Relaxed surfaces of KLuO2 (P63/mmc)

Miller indices refer to the conventional cell with roughly a = 3.4 Å, c = 12.4 Å. A slab's termination, or an adsorbate's site, needn't be the most stable one. Unless it was free, the lattice is the bulk crystal's, which may come from another functional.

A (0001) slab (4 K, 4 Lu and 8 O atoms), relaxed in r2SCAN+rVV10:
16
Lattice="3.3641 0 0 0 5.8268 0 0 0 27.881" pbc="T T F"
K 1.682 4.949 8.074
O 0 3.939 9.689
O 1.682 0.903 9.796
Lu 1.682 2.877 10.795
Lu 0 0 10.935
O 0 1.965 11.977
O 1.682 4.809 12.029
K 0 3.865 13.916
K 1.682 0.952 13.965
O 0 1.895 15.852
O 1.682 4.879 15.904
Lu 1.682 2.913 16.946
Lu 0 5.791 17.086
O 0 3.816 18.085
O 1.682 1.026 18.192
K 0 2.036 19.807

A (10-10) slab (8 K, 8 Lu and 16 O atoms), relaxed in r2SCAN+rVV10 with the first 16 atoms held:
32
Lattice="3.3641 0 0 0 12.321 0 0 0 28.1847" pbc="T T F"
K 1.682 3.08 11.665
O 1.682 7.306 11.665
O 1.682 11.175 11.665
Lu 0 0 12.636
Lu 0 6.16 12.636
O 1.682 1.146 13.607
O 1.682 5.014 13.607
K 1.682 9.241 13.607
K 0 3.08 14.578
O 0 7.306 14.578
O 0 11.175 14.578
Lu 1.682 0 15.549
Lu 1.682 6.16 15.549
O 0 1.146 16.52
O 0 5.014 16.52
K 0 9.241 16.52
K 1.682 9.241 7.791
O 0 7.361 8.879
O 0 11.121 8.879
Lu 1.682 6.293 9.797
Lu 1.682 12.189 9.797
O 0 1.058 10.706
O 0 5.103 10.706
K 0 9.241 10.75
K 1.682 3.08 17.435
O 1.682 7.218 17.479
O 1.682 11.263 17.479
Lu 0 0.132 18.388
Lu 0 6.028 18.388
O 1.682 1.2 19.305
O 1.682 4.96 19.305
K 0 3.08 20.394

A (10-12) slab (8 K, 8 Lu and 16 O atoms), relaxed in r2SCAN+rVV10:
32
Lattice="3.3641 0 0 0 13.6293 0 0 0 26.1969" pbc="T T F"
O 0 9.125 7.985
K 0 6.568 8.271
O 1.682 4.426 8.863
Lu 1.682 9.596 9.118
Lu 0 3.151 9.293
K 0 13.204 9.504
O 1.682 1.603 9.576
O 1.682 7.957 10.458
O 0 10.536 10.496
K 1.682 5.504 11.34
O 0 3.273 11.411
Lu 1.682 1.816 11.801
Lu 0 8.652 11.783
O 0 0.393 12.161
K 1.682 11.798 12.172
O 0 6.796 13.062
O 1.682 9.252 13.135
O 1.682 2.026 14.036
K 0 4.251 14.025
Lu 0 0.604 14.396
Lu 1.682 7.397 14.414
O 1.682 12.776 14.786
K 0 10.544 14.857
O 1.682 5.513 15.701
O 0 8.092 15.739
O 0 0.817 16.621
K 1.682 2.845 16.693
Lu 1.682 12.898 16.904
Lu 0 6.453 17.079
O 0 11.623 17.334
K 1.682 9.481 17.926
O 1.682 6.924 18.212

A (0001) slab (8 K, 8 Lu and 16 O atoms), relaxed in r2SCAN+rVV10 with the first 18 atoms held:
32
Lattice="3.3641 0 0 0 5.8268 0 0 0 40.202" pbc="T T F"
K 1.682 0.971 13.94
K 0 3.885 13.94
O 0 1.942 15.875
O 1.682 4.856 15.875
Lu 0 0 17.021
Lu 1.682 2.913 17.021
O 1.682 0.971 18.167
O 0 3.885 18.167
K 0 1.942 20.101
K 1.682 4.856 20.101
O 1.682 0.971 22.035
O 0 3.885 22.035
Lu 0 0 23.181
Lu 1.682 2.913 23.181
O 0 1.942 24.327
O 1.682 4.856 24.327
K 1.682 0.971 26.261
K 0 3.885 26.261
K 1.682 4.961 8.072
O 0 3.951 9.689
O 1.682 0.918 9.793
Lu 1.682 2.891 10.796
Lu 0 0.012 10.932
O 0 1.976 11.979
O 1.682 4.825 12.026
O 0 1.912 28.176
O 1.682 4.889 28.223
Lu 1.682 2.925 29.27
Lu 0 5.804 29.406
O 0 3.832 30.409
O 1.682 1.037 30.513
K 0 2.048 32.13
